Relaxed point defects in Ca3NaVN4 (P-1)

Each is one defect in a periodic cell, named by the atoms that it adds and removes. Nearby atoms may have rearranged, and its site needn't be the most stable one. Unless it was free, the lattice is the bulk crystal's, which may come from another functional.

One N vacancy (Ca24N31Na8V8, net moment 1 μB), relaxed in r2SCAN:
71
Lattice="-7.1014 -1.9469 -7.9315 -9.4377 5.7214 0.0753 16.1214 -2.061 -8.3924" pbc="T T T"
N 6.966 -2.848 -14.873
V -1.983 1.296 -14.04
Ca 5.813 -0.873 -13.744
N 2.284 0.355 -13.743
Ca 0.11 -0.826 -13.538
Ca 8.425 -1.858 -12.635
Ca 2.758 -1.841 -12.609
N -0.853 1.509 -12.628
Ca 1.356 1.543 -11.882
Ca -4.427 1.594 -11.755
N 4.966 -1.771 -11.731
N 10.631 -1.765 -11.715
N -0.894 -1.755 -11.61
Ca 3.988 0.53 -10.866
N 1.805 -0.608 -10.711
N 7.628 -0.621 -10.736
Ca -1.819 0.555 -10.718
V 12.037 -1.737 -10.581
N -4.008 -0.57 -10.576
V 6.098 -1.565 -10.327
V 0.295 -1.544 -10.235
N 3.025 2.513 -9.595
N -2.797 2.571 -9.508
N -8.61 2.602 -9.402
Ca 14.719 -2.001 -9.157
Ca 8.821 -2.048 -9.116
N 5.143 -0.652 -9.111
Ca 3.059 -1.944 -8.984
N -0.631 -0.613 -9.003
Ca -2.728 -1.919 -8.903
N -6.442 -0.609 -8.884
Na 7.109 0.758 -8.779
Na 1.3 0.808 -8.689
Na -4.512 0.827 -8.564
Na -10.279 0.893 -8.444
Na 4.098 0.909 -7.67
Na 9.903 0.901 -7.73
Na -1.727 0.921 -7.54
Na -7.497 0.95 -7.408
N 6.056 2.312 -7.328
Ca 2.34 3.647 -7.303
N 0.223 2.369 -7.242
Ca -3.511 3.687 -7.245
N -5.594 2.394 -7.124
Ca -9.296 3.727 -7.143
N -11.397 2.491 -7.047
Ca -15.085 3.734 -7.038
N 8.149 -0.878 -6.825
N 2.384 -0.826 -6.714
N -3.455 -0.758 -6.586
V -0.734 3.274 -6.006
V -6.529 3.317 -5.896
V -12.331 3.384 -5.793
N 3.566 2.326 -5.692
N -2.252 2.324 -5.567
Ca 1.376 1.171 -5.504
Ca -4.454 1.193 -5.38
N -8.039 2.367 -5.432
N 0.421 3.473 -4.601
Ca 3.999 0.16 -4.511
N -5.351 3.522 -4.509
Ca -1.796 0.189 -4.382
N -11.166 3.562 -4.401
Ca -3.12 3.571 -3.71
N 0.421 0.208 -3.578
Ca -8.976 3.569 -3.584
Ca -0.495 2.558 -2.653
Ca -6.343 2.588 -2.635
N -2.702 1.436 -2.461
V 1.59 0.419 -2.192
N -7.298 4.561 -1.378
